Relaxed structures: RbCaCl3

Films of RbCaCl3 with (100) faces were cut to different thicknesses. Each has the bulk's composition, and bare surfaces. Indices refer to the conventional cell of the ordered crystal (I4/mcm). The in-plane lattice was held at the bulk's, and all atoms relaxed.

RbCaCl3 (I4/mcm), relaxed in r2SCAN (VASP):
{"group": "I4/mcm", "cell": {"a": 7.44, "c": 10.904}, "sites": [["Ca", "4c", 0, 0, 0], ["Cl", "4a", 0, 0, 0.25], ["Cl", "8h", 0.1885, 0.3115, 0.5], ["Rb", "4b", 0, 0.5, 0.25]]}

RbCaCl3 (I4/mcm), relaxed in PBEsol (Quantum ESPRESSO):
{"group": "I4/mcm", "cell": {"a": 7.364, "c": 10.791}, "sites": [["Ca", "4c", 0, 0, 0], ["Cl", "4a", 0, 0, 0.25], ["Cl", "8h", 0.187, 0.313, 0.5], ["Rb", "4b", 0, 0.5, 0.25]]}

The (100) surface of RbCaCl3 (I4/mcm), 3.7 Å film, relaxed in r2SCAN (VASP):
10
Lattice="7.4394 0 0 0 10.9044 0 0 0 15.7353" pbc="T T F"
Cl 6.015 0 6.661
Cl 1.424 5.452 6.661
Ca 3.72 0 7.868
Rb 0 2.726 7.868
Cl 3.72 2.726 7.868
Ca 3.72 5.452 7.868
Rb 0 8.178 7.868
Cl 3.72 8.178 7.868
Cl 1.424 0 9.074
Cl 6.015 5.452 9.074

The (100) surface of RbCaCl3 (I4/mcm), 3.7 Å film, relaxed in PBEsol (Quantum ESPRESSO):
10
Lattice="7.3642 0 0 0 10.7913 0 0 0 15.7353" pbc="T T F"
Cl 5.959 0 6.689
Cl 1.405 5.396 6.689
Ca 3.682 0 7.868
Rb 0 2.698 7.868
Cl 3.682 2.698 7.868
Ca 3.682 5.396 7.868
Rb 0 8.093 7.868
Cl 3.682 8.093 7.868
Cl 1.405 0 9.046
Cl 5.959 5.396 9.046

The (100) surface of RbCaCl3 (I4/mcm), 7.4 Å film, relaxed in r2SCAN (VASP):
20
Lattice="7.4394 0 0 0 10.9044 0 0 0 19.4132" pbc="T T F"
Cl 5.949 0 6.454
Cl 1.491 5.452 6.454
Rb 0 2.726 7.581
Rb 0 8.178 7.581
Ca 3.985 0 8.142
Ca 3.455 5.452 8.142
Cl 3.72 2.726 8.178
Cl 3.72 8.178 8.178
Cl 1.37 0 8.844
Cl 6.069 5.452 8.844
Cl 5.09 0 10.569
Cl 2.349 5.452 10.569
Cl 0 2.726 11.235
Cl 0 8.178 11.235
Ca 0.265 0 11.272
Ca 7.175 5.452 11.272
Rb 3.72 2.726 11.832
Rb 3.72 8.178 11.832
Cl 2.229 0 12.959
Cl 5.21 5.452 12.959

The (100) surface of RbCaCl3 (I4/mcm), 7.4 Å film, relaxed in PBEsol (Quantum ESPRESSO):
20
Lattice="7.3642 0 0 0 10.7913 0 0 0 19.4132" pbc="T T F"
Cl 5.9 0 6.502
Cl 1.464 5.396 6.502
Rb 0 2.698 7.61
Rb 0 8.093 7.61
Ca 3.959 0 8.174
Cl 3.682 2.698 8.206
Ca 3.405 5.396 8.174
Cl 3.682 8.093 8.206
Cl 1.36 0 8.834
Cl 6.004 5.396 8.834
Cl 5.042 0 10.579
Cl 2.322 5.396 10.579
Ca 0.277 0 11.24
Cl 0 2.698 11.208
Ca 7.087 5.396 11.24
Cl 0 8.093 11.208
Rb 3.682 2.698 11.803
Rb 3.682 8.093 11.803
Cl 2.218 0 12.911
Cl 5.147 5.396 12.911

The (100) surface of RbCaCl3 (I4/mcm), 11.0 Å film, relaxed in r2SCAN (VASP):
30
Lattice="7.4394 0 0 0 10.9044 0 0 0 23.0911" pbc="T T F"
Cl 6.094 0 6.479
Cl 1.346 5.452 6.479
Rb 0 2.726 7.837
Rb 0 8.178 7.837
Ca 3.91 0 7.889
Cl 3.72 2.726 7.883
Ca 3.53 5.452 7.889
Cl 3.72 8.178 7.883
Cl 1.462 0 9.181
Cl 5.977 5.452 9.181
Cl 5.106 0 10.244
Cl 2.333 5.452 10.244
Ca 0 0 11.546
Cl 0 2.726 11.546
Rb 3.72 2.726 11.546
Ca 0 5.452 11.546
Cl 0 8.178 11.546
Rb 3.72 8.178 11.546
Cl 2.333 0 12.847
Cl 5.106 5.452 12.847
Cl 5.977 0 13.91
Cl 1.462 5.452 13.91
Ca 3.53 0 15.203
Cl 3.72 2.726 15.208
Ca 3.91 5.452 15.203
Cl 3.72 8.178 15.208
Rb 0 2.726 15.254
Rb 0 8.178 15.254
Cl 1.346 0 16.612
Cl 6.094 5.452 16.612

The (100) surface of RbCaCl3 (I4/mcm), 11.0 Å film, relaxed in PBEsol (Quantum ESPRESSO):
30
Lattice="7.3642 0 0 0 10.7913 0 0 0 23.0911" pbc="T T F"
Cl 6.028 0 6.55
Cl 1.336 5.396 6.55
Ca 3.871 0 7.949
Rb 0 2.698 7.86
Cl 3.682 2.698 7.937
Ca 3.493 5.396 7.949
Rb 0 8.093 7.86
Cl 3.682 8.093 7.937
Cl 1.431 0 9.194
Cl 5.933 5.396 9.194
Cl 5.039 0 10.283
Cl 2.325 5.396 10.283
Ca 0 0 11.546
Cl 0 2.698 11.546
Rb 3.682 2.698 11.546
Ca 0 5.396 11.546
Cl 0 8.093 11.546
Rb 3.682 8.093 11.546
Cl 2.325 0 12.808
Cl 5.039 5.396 12.808
Cl 5.933 0 13.897
Cl 1.431 5.396 13.897
Ca 3.493 0 15.142
Ca 3.871 5.396 15.142
Rb 0 2.698 15.231
Cl 3.682 2.698 15.154
Rb 0 8.093 15.231
Cl 3.682 8.093 15.154
Cl 1.336 0 16.541
Cl 6.028 5.396 16.541

The (100) surface of RbCaCl3 (I4/mcm), 14.7 Å film, relaxed in r2SCAN (VASP):
40
Lattice="7.4394 0 0 0 10.9044 0 0 0 26.769" pbc="T T F"
Cl 6.139 0 6.454
Cl 1.301 5.452 6.454
Rb 0 2.726 7.826
Cl 3.72 2.726 7.847
Rb 0 8.178 7.826
Cl 3.72 8.178 7.847
Ca 3.959 0 7.868
Ca 3.48 5.452 7.868
Cl 1.524 0 9.158
Cl 5.915 5.452 9.158
Cl 5.177 0 10.215
Cl 2.263 5.452 10.215
Ca 0.105 0 11.508
Cl 0 2.726 11.497
Rb 3.72 2.726 11.507
Ca 7.334 5.452 11.508
Cl 0 8.178 11.497
Rb 3.72 8.178 11.507
Cl 2.402 0 12.93
Cl 5.038 5.452 12.93
Cl 6.121 0 13.839
Cl 1.318 5.452 13.839
Ca 3.825 0 15.262
Rb 0 2.726 15.262
Cl 3.72 2.726 15.272
Ca 3.614 5.452 15.262
Rb 0 8.178 15.262
Cl 3.72 8.178 15.272
Cl 1.457 0 16.554
Cl 5.982 5.452 16.554
Cl 5.244 0 17.611
Cl 2.196 5.452 17.611
Ca 0.24 0 18.901
Cl 0 2.726 18.922
Rb 3.72 2.726 18.943
Ca 7.2 5.452 18.901
Cl 0 8.178 18.922
Rb 3.72 8.178 18.943
Cl 2.419 0 20.316
Cl 5.02 5.452 20.316

The (100) surface of RbCaCl3 (I4/mcm), 14.7 Å film, relaxed in PBEsol (Quantum ESPRESSO):
40
Lattice="7.3642 0 0 0 10.7913 0 0 0 26.769" pbc="T T F"
Cl 6.075 0 6.549
Cl 1.29 5.396 6.549
Rb 0 2.698 7.882
Cl 3.682 2.698 7.93
Rb 0 8.093 7.882
Cl 3.682 8.093 7.93
Ca 3.924 0 7.952
Ca 3.44 5.396 7.952
Cl 1.494 0 9.194
Cl 5.87 5.396 9.194
Cl 5.111 0 10.28
Cl 2.253 5.396 10.28
Ca 0.109 0 11.53
Cl 0 2.698 11.517
Rb 3.682 2.698 11.53
Ca 7.255 5.396 11.53
Cl 0 8.093 11.517
Rb 3.682 8.093 11.53
Cl 2.391 0 12.924
Cl 4.974 5.396 12.924
Cl 6.073 0 13.845
Cl 1.291 5.396 13.845
Ca 3.791 0 15.239
Rb 0 2.698 15.239
Ca 3.573 5.396 15.239
Rb 0 8.093 15.239
Cl 3.682 2.698 15.252
Cl 3.682 8.093 15.252
Cl 1.429 0 16.489
Cl 5.935 5.396 16.489
Cl 5.177 0 17.575
Cl 2.188 5.396 17.575
Ca 0.242 0 18.817
Cl 0 2.698 18.839
Ca 7.122 5.396 18.817
Cl 0 8.093 18.839
Rb 3.682 2.698 18.887
Rb 3.682 8.093 18.887
Cl 2.393 0 20.22
Cl 4.972 5.396 20.22
